Relaxed crystal structures

Ta3SbSe6 (P6322), relaxed in r2SCAN:
{"group": "P6_322", "cell": {"a": 6.028, "c": 14.61}, "sites": [["Ta", "2a", 0, 0, 0], ["Ta", "4f", "1/3", "2/3", 1.0014], ["Sb", "2c", "1/3", "2/3", 0.25], ["Se", "12i", 0.3342, 0.009, 0.3862]]}

CeSbSe (P4/nmm), relaxed in r2SCAN:
{"group": "P4/nmm", "origin": 2, "cell": {"a": 4.242, "c": 9.057}, "sites": [["Sb", "2a", 0.75, 0.25, 0], ["Ce", "2c", 0.25, 0.25, 0.2955], ["Se", "2c", 0.25, 0.25, 0.63]]}

Sc2AsSe (R-3m), relaxed in PBEsol:
{"group": "R-3m", "cell": {"a": 3.818, "c": 18.806}, "sites": [["Sc", "6c", 0, 0, 0.254], ["As", "3a", 0, 0, 0], ["Se", "3b", 0, 0, 0.5]]}

LaSbSe (P4/nmm), relaxed in r2SCAN:
{"group": "P4/nmm", "origin": 2, "cell": {"a": 4.268, "c": 9.315}, "sites": [["Sb", "2a", 0.75, 0.25, 0], ["La", "2c", 0.25, 0.25, 0.2975], ["Se", "2c", 0.25, 0.25, 0.6289]]}

La3Sb2Se3 (P4/nmm), relaxed in PBEsol:
{"group": "P4/nmm", "origin": 2, "cell": {"a": 4.236, "c": 24.321}, "sites": [["La", "2c", 0.25, 0.25, 0.4245], ["La", "2c", 0.25, 0.25, 0.794], ["La", "2c", 0.25, 0.25, 0.0588], ["Sb", "4f", 0.75, 0.25, 0.3138], ["Se", "2c", 0.25, 0.25, 0.5495], ["Se", "2c", 0.25, 0.25, 0.1795], ["Se", "2c", 0.25, 0.25, 0.9312]]}

La3Sb2Se3 (P4/nmm), relaxed in r2SCAN:
{"group": "P4/nmm", "origin": 2, "cell": {"a": 4.291, "c": 24.926}, "sites": [["La", "2c", 0.25, 0.25, 0.4246], ["La", "2c", 0.25, 0.25, 0.7905], ["La", "2c", 0.25, 0.25, 0.0594], ["Sb", "4f", 0.75, 0.25, 0.3147], ["Se", "2c", 0.25, 0.25, 0.5482], ["Se", "2c", 0.25, 0.25, 0.1784], ["Se", "2c", 0.25, 0.25, 0.9332]]}

La3Sb2Se3 (P4/nmm), no spin, relaxed in r2SCAN:
{"group": "P4/nmm", "origin": 2, "cell": {"a": 4.293, "c": 24.956}, "sites": [["La", "2c", 0.25, 0.25, 0.0601], ["La", "2c", 0.25, 0.25, 0.4247], ["La", "2c", 0.25, 0.25, 0.7893], ["Sb", "4f", 0.75, 0.25, 0.3152], ["Se", "2c", 0.25, 0.25, 0.1786], ["Se", "2c", 0.25, 0.25, 0.5482], ["Se", "2c", 0.25, 0.25, 0.9339]]}

La3Sb2Se3 (I4/mmm), relaxed in r2SCAN:
{"group": "I4/mmm", "cell": {"a": 4.3, "c": 25.366}, "sites": [["La", "2a", 0, 0, 0], ["La", "4e", 0, 0, 0.3523], ["Sb", "4d", 0, 0.5, 0.25], ["Se", "2b", 0, 0, 0.5], ["Se", "4e", 0, 0, 0.1168]]}

La3Sb2Se3 (P21/m), relaxed in r2SCAN:
{"group": "P2_1/m", "cell": {"a": 12.767, "b": 4.22, "c": 10.245, "beta": 116.5}, "sites": [["La", "2e", 0.1774, 0.25, 0.2928], ["La", "2e", 0.5116, 0.25, 0.307], ["La", "2e", 0.8487, 0.25, 0.288], ["Sb", "2e", 0.2616, 0.25, 0.0043], ["Sb", "2e", 0.9074, 0.25, -0.0017], ["Se", "2e", 0.3093, 0.25, 0.6564], ["Se", "2e", 0.6285, 0.25, 0.6311], ["Se", "2e", 0.9567, 0.25, 0.6247]]}
